Relaxed structures from a DFT study of H on N's site in YAl3N4 (Cm)

They can include metastable forms and reference structures, such as a clean host or a free molecule. Learned potentials proposed many of the starting structures, and made any amorphous part.

A periodic cell (Al54HN71Y18, charge -1, atomic moments summing to 0.5 μB), relaxed in r2SCAN:
144
Lattice="-6.4205 -3.2708 -10.0826 -5.9223 -11.4476 0.0128 -11.8446 6.5415 0.0256" pbc="T T T"
Y -12.357 -8.164 -10.06
Y -24.106 -8.186 -10.023
Y -18.218 -9.657 -9.931
Y -18.219 -6.694 -9.925
H -16.732 -8.173 -9.819
N -12.232 -13.058 -8.723
N -12.182 -9.805 -8.719
N -12.181 -6.523 -8.721
N -18.096 -4.955 -8.694
N -12.199 -3.234 -8.74
N -18.121 -1.682 -8.72
N -12.187 0.049 -8.72
N -18.157 1.592 -8.711
N -15.395 -9.857 -8.566
N -21.528 -8.18 -8.555
N -9.518 -8.175 -8.604
N -15.393 -6.497 -8.563
N -21.371 -4.907 -8.578
N -9.533 -4.901 -8.604
N -15.443 -3.268 -8.596
N -9.533 -1.637 -8.607
N -15.464 -0.005 -8.597
Al -10.534 -13.077 -7.969
Al -10.481 -9.812 -7.981
Al -16.34 -8.176 -8.04
Al -10.483 -6.538 -7.978
Al -16.388 -4.905 -7.954
Al -10.499 -3.26 -7.985
Al -16.417 -1.647 -7.973
Al -10.48 0.005 -7.979
Al -16.46 1.621 -7.958
Al -19.644 -8.176 -7.735
Al -13.656 -9.824 -7.598
Al -13.654 -6.519 -7.598
Al -19.598 -4.919 -7.609
Al -7.777 -4.916 -7.623
Al -13.672 -3.254 -7.618
Al -19.594 -1.65 -7.599
Al -7.774 -1.635 -7.621
Al -13.687 0.012 -7.632
N -19.462 -6.566 -6.656
N -13.551 1.661 -6.678
N -13.544 -11.455 -6.605
N -13.533 -8.172 -6.628
N -7.639 -6.557 -6.63
N -13.536 -4.882 -6.616
N -19.467 -3.289 -6.61
N -7.636 -3.277 -6.634
N -13.556 -1.617 -6.634
N -16.955 -8.174 -6.15
N -11.046 -9.82 -6.109
N -11.049 -6.537 -6.108
N -16.952 -4.905 -6.088
N -11.053 -3.257 -6.116
N -16.975 -1.64 -6.097
N -5.134 -1.638 -6.108
N -11.056 0.009 -6.121
N -16.989 1.624 -6.085
Al -11.939 -11.454 -5.579
Al -11.931 -8.181 -5.591
Al -17.847 -6.55 -5.624
Al -6.025 -6.551 -5.599
Al -11.933 -4.895 -5.584
Al -17.852 -3.281 -5.578
Al -6.025 -3.275 -5.601
Al -11.944 -1.619 -5.603
Al -11.937 1.657 -5.649
Y -9.118 -9.826 -5.023
Y -15.041 -8.166 -5.027
Y -20.947 -6.548 -5.026
Y -9.13 -6.545 -5.008
Y -15.019 -4.9 -4.987
Y -9.133 -3.271 -5.015
Y -15.042 -1.632 -5.008
Y -9.135 0.006 -5.026
Y -15.034 1.646 -5.044
N -8.964 -11.47 -3.68
N -8.975 -8.193 -3.68
N -14.866 -6.549 -3.66
N -8.991 -4.905 -3.663
N -14.873 -3.256 -3.651
N -8.986 -1.627 -3.68
N -14.909 0.022 -3.677
N -8.974 1.645 -3.688
N -14.906 3.271 -3.677
N -12.221 -8.198 -3.569
N -18.136 -6.543 -3.551
N -6.316 -6.545 -3.561
N -12.227 -4.901 -3.557
N -6.318 -3.274 -3.561
N -12.236 -1.607 -3.577
N -6.307 -0.009 -3.561
N -12.233 1.653 -3.578
N -18.139 -3.276 -3.531
Al -7.275 -8.183 -2.933
Al -13.159 -6.557 -2.899
Al -19.1 -4.914 -2.909
Al -7.285 -4.908 -2.93
Al -13.163 -3.25 -2.895
Al -7.286 -1.639 -2.934
Al -13.199 0.02 -2.938
Al -7.272 1.631 -2.945
Al -13.193 3.279 -2.938
Al -10.467 -8.195 -2.568
Al -4.539 -3.271 -2.583
Al -10.481 -1.619 -2.573
Al -16.384 0.007 -2.555
Al -4.532 -0.016 -2.585
Al -10.459 1.652 -2.58
Al -16.345 -6.531 -2.546
Al -10.48 -4.904 -2.543
Al -16.349 -3.277 -2.536
N -10.32 -9.838 -1.591
N -10.39 -6.579 -1.599
N -16.184 -4.905 -1.552
N -4.429 -4.902 -1.588
N -10.397 -3.231 -1.598
N -16.249 -1.629 -1.568
N -4.408 -1.641 -1.589
N -10.341 0.023 -1.595
N -10.321 3.279 -1.586
N -7.853 -8.169 -1.073
N -7.862 -4.906 -1.071
N -7.856 -1.646 -1.071
N -13.762 0.021 -1.065
N -1.874 -0.005 -1.07
N -7.831 1.623 -1.075
N -13.761 3.271 -1.065
N -13.697 -6.584 -1.045
N -13.698 -3.221 -1.041
Al -8.709 -9.821 -0.557
Al -8.777 -6.527 -0.554
Al -2.808 -4.901 -0.568
Al -8.78 -3.285 -0.553
Al -2.789 -1.631 -0.563
Al -8.727 0.001 -0.563
Al -8.701 3.274 -0.562
Al -14.533 -4.905 -0.468
Al -14.628 -1.633 -0.545
Y -5.923 -8.16 0.004
Y -5.923 -1.617 0.011
Y -11.832 -0.067 0.018
Y -5.898 1.696 0
Y -11.829 3.234 0.015

A periodic cell (Al54HN71Y18, charge +1, atomic moments summing to 0.6 μB), relaxed in r2SCAN:
144
Lattice="-6.4205 -3.2708 -10.0826 -5.9223 -11.4476 0.0128 -11.8446 6.5415 0.0256" pbc="T T T"
Y -18.244 3.262 -10.048
Y -18.246 -9.674 -9.905
Y -18.248 -6.683 -9.902
N -12.24 -13.059 -8.737
N -12.176 -9.809 -8.739
N -12.177 -6.52 -8.739
N -18.097 -4.965 -8.728
N -12.201 -3.235 -8.738
N -18.126 -1.674 -8.727
N -12.182 0.059 -8.745
N -18.165 1.593 -8.726
N -15.387 -9.839 -8.604
N -21.534 -8.179 -8.594
H -17.577 -8.169 -8.635
N -9.522 -8.173 -8.624
N -15.385 -6.512 -8.601
N -21.374 -4.907 -8.594
N -9.536 -4.9 -8.624
N -15.445 -3.269 -8.603
N -9.535 -1.635 -8.624
N -15.463 -0.005 -8.605
Al -10.557 -13.05 -7.983
Al -10.481 -9.803 -7.994
Al -10.48 -6.535 -7.994
Al -16.381 -4.893 -7.976
Al -10.498 -3.264 -7.99
Al -16.426 -1.649 -7.979
Al -10.466 -0.008 -7.993
Al -16.484 1.595 -7.972
Al -16.056 -8.175 -7.897
Al -19.846 -8.175 -7.665
Al -13.619 -9.845 -7.601
Al -13.618 -6.496 -7.602
Al -19.612 -4.908 -7.637
Al -7.785 -4.918 -7.633
Al -13.674 -3.249 -7.622
Al -19.604 -1.646 -7.611
Al -7.778 -1.641 -7.63
Al -13.694 0.001 -7.65
N -13.596 -8.17 -6.655
N -19.44 -6.598 -6.73
N -13.52 1.695 -6.744
N -13.555 -11.462 -6.61
N -7.646 -6.557 -6.637
N -13.548 -4.875 -6.614
N -19.486 -3.3 -6.628
N -7.631 -3.279 -6.647
N -13.555 -1.604 -6.638
N -16.899 -8.174 -6.169
N -11.074 -9.806 -6.123
N -11.076 -6.537 -6.123
N -16.969 -4.911 -6.124
N -11.05 -3.257 -6.117
N -16.985 -1.646 -6.109
N -5.121 -1.634 -6.121
N -11.055 0.01 -6.143
N -16.975 1.621 -6.099
Al -17.831 -6.56 -5.653
Al -11.911 1.66 -5.666
Al -11.943 -11.454 -5.583
Al -11.951 -8.171 -5.605
Al -6.03 -6.553 -5.608
Al -11.938 -4.887 -5.586
Al -17.87 -3.281 -5.598
Al -6.018 -3.277 -5.611
Al -11.941 -1.624 -5.605
Y -15.014 1.625 -5.064
Y -9.143 -9.792 -5.033
Y -15.013 -8.169 -4.955
Y -20.927 -6.53 -5.046
Y -9.148 -6.529 -5.025
Y -15.046 -4.902 -4.998
Y -9.123 -3.28 -5.02
Y -15.055 -1.649 -5.019
Y -9.14 -0.016 -5.019
N -8.982 -11.45 -3.71
N -9.006 -8.159 -3.674
N -9.003 -1.653 -3.662
N -14.907 0.009 -3.696
N -8.978 1.615 -3.674
N -14.917 3.27 -3.72
N -12.249 -8.177 -3.564
N -18.157 -6.546 -3.598
N -14.88 -6.521 -3.632
N -6.325 -6.544 -3.574
N -9.012 -4.907 -3.649
N -18.16 -3.27 -3.559
N -14.885 -3.268 -3.648
N -6.329 -3.277 -3.579
N -12.233 -1.628 -3.561
N -6.319 -0.008 -3.574
N -12.236 1.647 -3.611
N -12.228 -4.898 -3.543
Al -7.289 -8.173 -2.955
Al -13.2 0.006 -2.952
Al -13.207 3.272 -2.966
Al -13.173 -6.532 -2.891
Al -19.119 -4.904 -2.937
Al -7.29 -4.909 -2.94
Al -13.179 -3.262 -2.901
Al -7.286 -1.643 -2.943
Al -7.273 1.623 -2.938
Al -10.485 -8.17 -2.556
Al -16.39 -6.532 -2.564
Al -16.388 -3.27 -2.564
Al -4.548 -3.273 -2.614
Al -10.485 -1.642 -2.551
Al -16.388 0.004 -2.577
Al -4.543 -0.011 -2.606
Al -10.469 1.637 -2.58
Al -10.493 -4.901 -2.54
N -10.34 -9.827 -1.606
N -16.25 -4.903 -1.574
N -4.429 -4.904 -1.617
N -16.252 -1.635 -1.588
N -4.416 -1.642 -1.622
N -10.348 0.011 -1.591
N -10.334 3.28 -1.601
N -10.411 -6.541 -1.519
N -10.405 -3.27 -1.511
N -7.856 -8.175 -1.09
N -7.861 -4.907 -1.069
N -7.847 -1.635 -1.076
N -13.767 0.007 -1.083
N -1.904 -0.005 -1.105
N -7.838 1.635 -1.072
N -13.769 3.268 -1.099
N -13.708 -6.543 -1.013
N -13.707 -3.262 -1.019
Al -8.725 -9.822 -0.579
Al -8.738 -6.551 -0.569
Al -8.733 -3.259 -0.562
Al -14.641 -1.637 -0.558
Al -2.803 -1.637 -0.595
Al -8.73 0.007 -0.565
Al -14.658 1.636 -0.57
Al -8.718 3.277 -0.563
Al -14.633 -4.903 -0.539
Y -5.921 -8.164 -0.016
Y -5.919 -4.892 0.006
Y -5.905 -1.61 -0.002
Y -11.844 -0.045 0.008
Y -5.902 1.68 -0.008
Y -11.847 3.235 0

A periodic cell (Al27HN35Y9), relaxed in r2SCAN:
72
Lattice="0 -9.8123 0 9.1326 0 5.0285 -8.6343 -4.9061 5.0669" pbc="T T T"
Y 0.097 -9.821 0.12
N 0.058 -8.111 1.386
N 0.111 -4.917 1.383
N 0.059 -1.719 1.384
N 2.517 -9.819 1.498
Al 1.748 -8.139 2.133
Al 1.819 -4.916 2.121
Al 1.749 -1.687 2.133
Al -1.403 -8.16 2.497
Al -1.365 -4.915 2.507
Al -1.403 -1.672 2.497
N 4.73 -8.24 3.345
N 4.737 -1.584 3.336
N -1.216 -9.823 3.443
N 4.691 -4.913 3.435
N -1.294 -6.536 3.534
N -1.285 -3.293 3.531
N -4.6 -13.063 4.001
N -4.64 -9.818 3.974
N 1.269 -8.171 4.002
N -4.604 -6.577 4.004
N 1.253 -4.916 3.997
N 1.274 -1.654 4.002
Al 6.341 -8.218 4.418
Al 6.343 -1.611 4.413
Al -5.505 -11.452 4.513
Al 0.389 -9.82 4.491
Al -5.51 -8.189 4.511
Al 0.365 -6.554 4.509
Al 6.304 -4.912 4.471
Al 0.373 -3.276 4.505
Al -5.44 -4.913 4.591
Y -2.71 -9.824 5.042
Y 3.25 -8.184 5.017
Y 9.11 -6.531 5.024
Y 9.109 -3.303 5.026
Y 3.257 -1.646 5.013
Y 3.196 -4.912 5.073
Y -2.734 -6.393 5.249
Y -2.728 -3.439 5.241
N -2.568 -11.483 6.386
N 3.337 -9.822 6.362
N -2.571 -8.164 6.383
N 3.383 -6.565 6.393
N 3.385 -3.262 6.393
N 0.094 -9.821 6.536
N 6.006 -8.195 6.488
H -2.005 -4.917 6.505
N 6.026 -4.916 6.515
N 6.006 -1.633 6.489
N -5.845 -11.452 6.56
N -5.848 -8.189 6.558
N 0.167 -6.582 6.552
N 0.167 -3.244 6.551
Al -0.857 -11.445 7.15
Al 5.041 -9.821 7.125
Al -0.859 -8.196 7.143
Al 5.077 -6.557 7.163
Al -0.528 -4.912 7.239
Al 5.081 -3.271 7.161
Al -4.279 -4.908 7.33
Al -4.06 -11.458 7.504
Al 1.888 -9.823 7.508
Al -4.063 -8.184 7.503
Al 1.944 -6.572 7.543
Al 1.945 -3.253 7.542
N 2.02 -11.442 8.518
N 2.016 -8.199 8.513
N 2.018 -4.912 8.504
N -1.454 -11.453 9.002
N -1.45 -8.185 8.998
N -1.321 -4.913 8.994

A periodic cell (Al27HN35Y9), relaxed in r2SCAN:
72
Lattice="0 -9.8123 0 9.1326 0 5.0285 -8.6343 -4.9061 5.0669" pbc="T T T"
N 0.08 -8.146 1.335
N 0.078 -1.68 1.334
N 0.126 -4.915 1.367
N 2.597 -9.818 1.495
Al 1.763 -8.156 2.099
Al 1.836 -4.912 2.097
Al 1.762 -1.666 2.096
Al 4.317 -9.815 2.405
Al -1.382 -8.175 2.455
Al -1.354 -4.915 2.48
Al -1.383 -1.653 2.457
N 4.721 -8.226 3.322
N 4.721 -1.593 3.322
N -1.203 -9.82 3.424
N 4.7 -4.912 3.413
N -1.26 -6.556 3.483
N -1.26 -3.274 3.484
N -4.63 -9.819 3.953
N 1.285 -8.171 3.968
N -4.58 -6.553 4.002
N 1.281 -4.913 3.97
N -4.581 -3.272 4.002
N 1.284 -1.652 3.965
Al 6.342 -8.208 4.391
Al 6.34 -1.616 4.391
Al -5.489 -11.463 4.489
Al 0.405 -9.819 4.466
Al -5.49 -8.175 4.488
Al 0.387 -6.548 4.486
Al -5.474 -4.912 4.5
Al 6.314 -4.912 4.45
Al 0.389 -3.278 4.483
Y -2.7 -9.818 5.018
Y 3.248 -8.172 5.018
Y 3.244 -1.663 5.015
Y -8.599 -4.911 5.08
Y 3.22 -4.911 5.058
Y -2.638 -6.417 5.202
Y -2.638 -3.4 5.199
H -3.811 -4.909 5.904
N 3.348 -9.824 6.344
N -2.553 -11.466 6.378
N -2.555 -8.169 6.377
N 3.391 -6.557 6.393
N 3.392 -3.272 6.394
N -5.836 -11.453 6.531
N 0.114 -9.817 6.516
N -5.836 -8.182 6.53
N 6.008 -8.194 6.465
N 0.172 -6.598 6.522
N 6.037 -4.914 6.499
N 0.173 -3.225 6.517
N 6.011 -1.634 6.469
Al -0.838 -11.437 7.128
Al 5.053 -9.821 7.107
Al -0.84 -8.198 7.129
Al -0.759 -4.912 7.052
Al 5.091 -6.552 7.157
Al 5.091 -3.275 7.157
Al -4.062 -11.446 7.47
Al 1.9 -9.82 7.496
Al -4.062 -8.19 7.473
Al 1.916 -6.562 7.512
Al 1.915 -3.264 7.511
N 2.031 -11.449 8.496
N 2.03 -8.192 8.494
N 2.035 -4.913 8.486
N -1.384 -4.912 8.935
N -1.438 -11.452 8.987
N -1.438 -8.182 8.988
Y 0.496 -11.435 10.078
Y 0.496 -8.208 10.078

A periodic cell (Al27HN35Y9, charge +2), relaxed in HSE06:
72
Lattice="0 -9.8123 0 9.1326 0 5.0285 -8.6343 -4.9061 5.0669" pbc="T T T"
Y 0.02 -9.814 0.11
N 0.136 -8.126 1.362
N 0.123 -4.908 1.352
N 0.134 -1.691 1.362
Al 1.835 -8.12 2.089
Al 1.84 -4.905 2.077
Al 1.834 -1.692 2.089
Al 4.381 -9.813 2.483
Al -1.354 -8.164 2.459
Al -1.354 -4.91 2.46
Al -1.354 -1.656 2.46
N 4.737 -8.207 3.339
N 4.737 -1.606 3.341
N -1.19 -9.816 3.408
N 4.714 -4.907 3.403
N -1.277 -6.545 3.505
N -1.278 -3.279 3.506
N -4.608 -9.811 3.941
N 1.317 -8.162 3.959
N -4.596 -6.526 3.985
N 1.279 -4.904 3.951
N -4.596 -3.284 3.985
N 1.316 -1.647 3.959
Al 0.424 -9.811 4.446
Al 6.356 -8.178 4.398
Al 0.401 -6.543 4.448
Al -5.549 -4.906 4.432
Al 6.327 -4.905 4.433
Al 0.4 -3.268 4.448
Al 6.356 -1.631 4.399
Al -5.498 -11.435 4.477
Al -5.499 -8.187 4.477
Y -2.678 -9.81 5.002
Y 3.265 -8.161 5.024
Y 3.22 -4.909 5.03
Y 3.262 -1.657 5.024
Y -2.708 -6.453 5.14
Y -2.711 -3.351 5.142
N -2.563 -11.474 6.337
N 3.362 -9.816 6.339
N -2.563 -8.143 6.336
N 6.038 -8.181 6.447
N 3.392 -6.539 6.382
N 3.393 -3.28 6.382
N 6.04 -1.633 6.45
N -5.813 -11.436 6.512
N 0.106 -9.809 6.492
N -5.813 -8.187 6.512
N 0.11 -6.545 6.488
N -5.863 -4.906 6.479
N 6.047 -4.907 6.482
N 0.109 -3.263 6.486
H -2.762 -4.901 6.561
Al -0.852 -11.424 7.114
Al 5.072 -9.814 7.092
Al -0.853 -8.194 7.114
Al 5.105 -6.538 7.117
Al 5.106 -3.276 7.117
Al -0.347 -4.904 7.325
Al -4.053 -11.429 7.466
Al 1.898 -9.815 7.473
Al -4.053 -8.197 7.466
Al 1.94 -6.596 7.494
Al 1.942 -3.221 7.493
N 1.887 -4.909 8.434
N 2.021 -11.438 8.48
N 2.02 -8.192 8.48
N -1.349 -4.905 8.923
N -1.423 -11.444 8.964
N -1.423 -8.176 8.964
Y 0.502 -11.433 10.074
Y 0.5 -8.195 10.074

A periodic cell (Al27HN35Y9, charge +1, net moment 1 μB), relaxed in HSE06:
72
Lattice="0 -9.8123 0 9.1326 0 5.0285 -8.6343 -4.9061 5.0669" pbc="T T T"
Y 0.07 -9.813 0.08
N 0.091 -1.698 1.35
N 0.092 -8.117 1.35
N 0.113 -4.908 1.355
Al 1.784 -8.124 2.092
Al 1.828 -4.905 2.084
Al 1.784 -1.686 2.091
Al -1.378 -8.162 2.46
Al -1.36 -4.91 2.477
Al -1.378 -1.657 2.461
N 4.743 -8.231 3.304
N 4.745 -1.582 3.303
N -1.198 -9.816 3.413
N 4.696 -4.907 3.409
N -1.287 -6.543 3.512
N -1.286 -3.278 3.512
N -4.622 -9.81 3.941
N 1.303 -8.161 3.965
N -4.588 -6.542 3.99
N 1.269 -4.904 3.959
N -4.587 -3.268 3.99
N 1.303 -1.648 3.964
Al 6.357 -8.197 4.392
Al 6.312 -4.904 4.441
Al 6.358 -1.612 4.391
Al -5.5 -11.442 4.477
Al 0.414 -9.811 4.453
Al -5.501 -8.18 4.477
Al 0.388 -6.544 4.468
Al -5.506 -4.905 4.468
Al 0.387 -3.265 4.468
Y -2.69 -9.814 5.001
Y 3.271 -8.164 5.001
Y 3.207 -4.908 5.043
Y 3.269 -1.652 4.999
Y -2.705 -6.415 5.192
Y -2.705 -3.392 5.193
N -2.563 -11.469 6.345
N 3.349 -9.815 6.325
N -2.564 -8.153 6.343
N 3.39 -6.553 6.372
N 3.391 -3.263 6.372
N -5.83 -11.44 6.521
N 0.105 -9.811 6.499
N -5.83 -8.182 6.521
N 6.017 -8.184 6.451
N 0.149 -6.565 6.509
N -6.005 -4.905 6.5
H -2.082 -4.906 6.485
N 6.037 -4.907 6.489
N 0.149 -3.244 6.509
N 6.017 -1.629 6.453
Al -0.849 -11.428 7.116
Al 5.054 -9.813 7.092
Al -0.849 -8.194 7.115
Al 5.093 -6.542 7.132
Al 5.094 -3.27 7.132
Al -0.521 -4.905 7.218
Al -4.304 -4.906 7.439
Al -4.057 -11.435 7.465
Al 1.899 -9.815 7.476
Al -4.056 -8.192 7.464
Al 1.934 -6.578 7.498
Al 1.935 -3.239 7.498
N 2.021 -11.439 8.486
N 2.02 -8.191 8.485
N 1.974 -4.908 8.455
N -1.437 -11.443 8.969
N -1.437 -8.177 8.969
N -1.329 -4.904 8.957
Y 0.489 -11.428 10.068
Y 0.49 -8.199 10.068

A periodic cell (Al27HN35Y9), relaxed in HSE06:
72
Lattice="0 -9.8123 0 9.1326 0 5.0285 -8.6343 -4.9061 5.0669" pbc="T T T"
Y 0.014 -9.813 0.033
N 0.078 -8.144 1.34
N 0.078 -1.671 1.337
N 0.117 -4.909 1.368
N 2.616 -9.811 1.462
Al 1.774 -8.158 2.097
Al 1.826 -4.906 2.101
Al 1.774 -1.651 2.096
Al -1.384 -8.17 2.466
Al -1.357 -4.91 2.492
Al -1.383 -1.651 2.465
N -1.224 -9.817 3.433
N 4.7 -8.203 3.375
N 4.689 -4.908 3.423
N 4.703 -1.609 3.37
N -1.286 -6.555 3.487
N -1.284 -3.264 3.486
N -4.608 -13.072 3.992
N -4.619 -9.81 3.965
N 1.265 -8.163 3.967
N -4.61 -6.549 3.993
N 1.258 -4.904 3.979
N 1.266 -1.644 3.965
Al 6.321 -8.188 4.39
Al 6.323 -1.621 4.388
Al -5.506 -11.439 4.5
Al 0.389 -9.811 4.461
Al -5.505 -8.183 4.5
Al 0.358 -6.54 4.484
Al -5.508 -4.904 4.534
Al 6.305 -4.905 4.455
Al 0.359 -3.269 4.483
Y -2.696 -9.81 5.044
Y 3.222 -8.174 5.017
Y 9.121 -6.525 5.022
Y 9.121 -3.292 5.023
Y 3.223 -1.641 5.014
Y 3.202 -4.908 5.056
Y -2.732 -6.423 5.177
Y -2.732 -3.392 5.177
H -1.388 -4.906 5.622
N -2.565 -11.478 6.378
N 3.342 -9.815 6.357
N -2.564 -8.146 6.379
N 3.383 -6.553 6.383
N 3.384 -3.263 6.381
N -5.841 -11.445 6.537
N 0.098 -9.811 6.518
N -5.842 -8.177 6.538
N 6.014 -8.191 6.46
N 6.028 -4.906 6.499
N 6.015 -1.622 6.464
N 0.182 -13.027 6.551
N 0.183 -6.594 6.552
Al -0.85 -11.434 7.137
Al 5.051 -9.813 7.107
Al -0.848 -8.188 7.137
Al 5.084 -6.546 7.14
Al -0.571 -4.904 7.124
Al 5.084 -3.266 7.139
Al -4.181 -4.903 7.374
Al -4.063 -11.45 7.495
Al 1.892 -9.815 7.502
Al -4.062 -8.179 7.495
Al 1.939 -6.575 7.529
Al 1.939 -3.242 7.527
N 2.02 -11.434 8.512
N 2.02 -8.196 8.512
N 1.998 -4.908 8.491
N -1.385 -4.905 8.876
N -1.437 -11.441 8.992
N -1.437 -8.181 8.992

A periodic cell (Al27HN35Y9, charge -1, net moment 1 μB), relaxed in HSE06:
72
Lattice="0 -9.8123 0 9.1326 0 5.0285 -8.6343 -4.9061 5.0669" pbc="T T T"
N 0.092 -8.158 1.332
N 0.092 -1.653 1.33
N 0.111 -4.908 1.37
N 2.649 -9.811 1.502
Al 1.782 -8.167 2.103
Al 1.824 -4.905 2.101
Al 1.782 -1.642 2.103
Al -1.383 -8.188 2.447
Al -1.383 -1.634 2.445
Al -1.373 -4.912 2.496
N -1.223 -9.817 3.432
N 4.707 -8.203 3.385
N -1.287 -6.585 3.442
N 4.679 -4.909 3.434
N -1.284 -3.238 3.439
N 4.71 -1.614 3.384
N -4.582 -13.04 3.986
N -4.635 -9.81 3.963
N 1.254 -8.158 3.974
N -4.583 -6.58 3.988
N 1.259 -4.904 3.971
N 1.255 -1.648 3.973
Al 6.32 -8.195 4.426
Al 6.322 -1.614 4.425
Al -5.501 -11.446 4.493
Al 0.382 -9.81 4.47
Al -5.501 -8.175 4.493
Al 0.332 -6.52 4.49
Al 6.294 -4.904 4.469
Al 0.333 -3.288 4.489
Al -5.423 -4.904 4.56
Y -2.706 -9.812 5.04
Y 3.216 -8.175 5.013
Y 9.124 -6.528 5.027
Y 9.124 -3.285 5.029
Y 3.216 -1.64 5.012
Y -8.574 -4.905 5.065
Y 3.195 -4.908 5.064
Y -2.678 -6.409 5.178
Y -2.677 -3.399 5.175
H -1.217 -4.905 5.296
N -2.576 -11.459 6.391
N 3.328 -9.815 6.36
N -2.573 -8.164 6.391
N 3.373 -6.56 6.384
N 3.375 -3.257 6.382
N -5.844 -11.444 6.543
N 0.089 -9.81 6.531
N -5.844 -8.177 6.543
N 6.002 -8.194 6.468
N 6.014 -4.908 6.5
N 6.001 -1.619 6.47
N 0.142 -13.038 6.567
N 0.143 -6.58 6.566
Al 5.038 -9.813 7.109
Al -0.797 -4.904 7.095
Al -0.868 -11.44 7.15
Al -0.865 -8.18 7.15
Al 5.078 -6.558 7.153
Al 5.08 -3.256 7.152
Al -4.101 -4.907 7.374
Al -4.063 -11.453 7.503
Al 1.878 -9.817 7.506
Al -4.061 -8.178 7.502
Al 1.917 -6.557 7.528
Al 1.918 -3.263 7.525
N 2.014 -11.442 8.51
N 2.013 -8.191 8.51
N 2.074 -4.909 8.499
N -1.444 -11.438 9.013
N -1.443 -8.182 9.014
N -1.386 -4.904 8.986

A periodic cell (Al27HN35Y9, charge -2), relaxed in HSE06:
72
Lattice="0 -9.8123 0 9.1326 0 5.0285 -8.6343 -4.9061 5.0669" pbc="T T T"
N 0.072 -8.136 1.332
N 0.072 -1.671 1.331
N 0.112 -4.907 1.359
N 2.551 -9.81 1.546
Al 1.747 -8.158 2.121
Al 1.826 -4.906 2.096
Al 1.748 -1.65 2.121
Al -1.405 -8.182 2.435
Al -1.406 -1.639 2.434
Al -1.39 -4.911 2.474
N -1.229 -9.818 3.423
N 4.709 -8.212 3.371
N -1.31 -6.581 3.411
N 4.677 -4.908 3.419
N -1.31 -3.241 3.409
N 4.711 -1.605 3.368
N -4.549 -13.023 3.987
N -4.642 -9.81 3.956
N 1.229 -8.144 3.989
N -4.551 -6.598 3.986
N 1.274 -4.904 3.955
N 1.231 -1.664 3.989
Al 6.322 -8.21 4.43
Al 6.323 -1.599 4.427
Al -5.488 -11.459 4.488
Al 0.371 -9.811 4.471
Al -5.488 -8.163 4.488
Al 0.298 -6.486 4.498
Al 6.286 -4.904 4.464
Al 0.297 -3.324 4.498
Al -5.326 -4.904 4.63
Y -2.715 -9.814 5.026
Y 3.208 -8.171 4.996
Y 3.209 -1.644 4.996
Y -8.512 -4.902 5.088
Y 3.203 -4.907 5.062
Y -2.621 -6.356 5.243
H -1.037 -4.903 5.172
Y -2.62 -3.457 5.243
N 3.317 -9.814 6.343
N -2.573 -11.46 6.379
N -2.569 -8.166 6.378
N 3.377 -6.565 6.375
N 3.378 -3.251 6.375
N -5.849 -11.446 6.543
N 0.087 -9.811 6.541
N -5.85 -8.176 6.543
N 5.986 -8.2 6.466
N 6.001 -4.908 6.481
N 5.981 -1.616 6.465
N 0.147 -13.038 6.593
N 0.149 -6.58 6.588
Al 5.024 -9.813 7.102
Al -0.865 -8.175 7.15
Al -0.866 -4.904 7.137
Al -0.869 -11.445 7.151
Al 5.079 -6.564 7.164
Al 5.08 -3.25 7.164
Al -4.152 -4.908 7.304
Al -4.063 -11.463 7.491
Al 1.882 -9.816 7.505
Al -4.061 -8.168 7.488
Al 1.928 -6.546 7.534
Al 1.927 -3.273 7.532
N 2.024 -11.442 8.509
N 2.022 -8.189 8.511
N 2.125 -4.91 8.512
N -1.454 -11.439 9.012
N -1.452 -8.181 9.012
N -1.35 -4.905 9.076
Y 0.485 -11.433 10.082
Y 0.485 -8.19 10.085

A periodic cell (Al27HN35Y9, charge +2), relaxed in DD-RSH-CAM:
72
Lattice="0 -9.8123 0 9.1326 0 5.0285 -8.6343 -4.9061 5.0669" pbc="T T T"
Y 0.023 -9.815 0.114
N 0.125 -4.908 1.345
N 0.133 -8.125 1.361
N 0.133 -1.692 1.36
Al 1.828 -8.119 2.092
Al 1.836 -4.906 2.078
Al 1.827 -1.693 2.092
Al 4.368 -9.812 2.49
Al -1.349 -8.164 2.46
Al -1.346 -4.909 2.456
Al -1.349 -1.653 2.46
N 4.732 -8.206 3.345
N 4.732 -1.604 3.348
N -1.19 -9.814 3.412
N 4.715 -4.906 3.402
N -1.272 -6.541 3.504
N -1.272 -3.278 3.504
N -4.605 -9.812 3.945
N 1.316 -8.163 3.961
N -4.598 -6.524 3.984
N 1.281 -4.906 3.952
N -4.598 -3.285 3.984
N 1.314 -1.647 3.96
Al 0.422 -9.811 4.445
Al 6.356 -8.181 4.388
Al 0.402 -6.543 4.445
Al -5.55 -4.906 4.432
Al 6.325 -4.905 4.428
Al 0.401 -3.27 4.446
Al 6.356 -1.63 4.389
Al -5.498 -11.433 4.477
Al -5.496 -8.189 4.478
Y -2.678 -9.808 5.003
Y 3.261 -8.168 5.027
Y 3.218 -4.909 5.029
Y 3.257 -1.65 5.026
Y -2.708 -6.478 5.131
Y -2.711 -3.329 5.13
N -2.562 -11.474 6.337
N 3.362 -9.816 6.345
N -2.563 -8.145 6.337
N 3.394 -6.539 6.377
N 3.395 -3.279 6.377
N -5.816 -11.438 6.518
N 0.103 -9.811 6.499
N -5.816 -8.186 6.518
N 6.038 -8.181 6.45
N 0.119 -6.544 6.492
N -5.869 -4.906 6.484
H -2.821 -4.91 6.522
N 6.047 -4.907 6.487
N 0.118 -3.266 6.489
N 6.039 -1.632 6.454
Al -0.855 -11.431 7.116
Al 5.071 -9.813 7.096
Al -0.855 -8.191 7.116
Al 5.102 -6.538 7.112
Al 5.102 -3.275 7.112
Al -0.317 -4.906 7.334
Al -4.049 -11.43 7.466
Al 1.903 -9.813 7.479
Al -4.049 -8.193 7.466
Al 1.955 -6.598 7.496
Al 1.956 -3.217 7.496
N 1.886 -4.907 8.432
N 2.026 -11.437 8.485
N 2.026 -8.189 8.486
N -1.339 -4.905 8.921
N -1.423 -11.445 8.964
N -1.424 -8.177 8.965
Y 0.497 -11.436 10.073
Y 0.497 -8.193 10.072
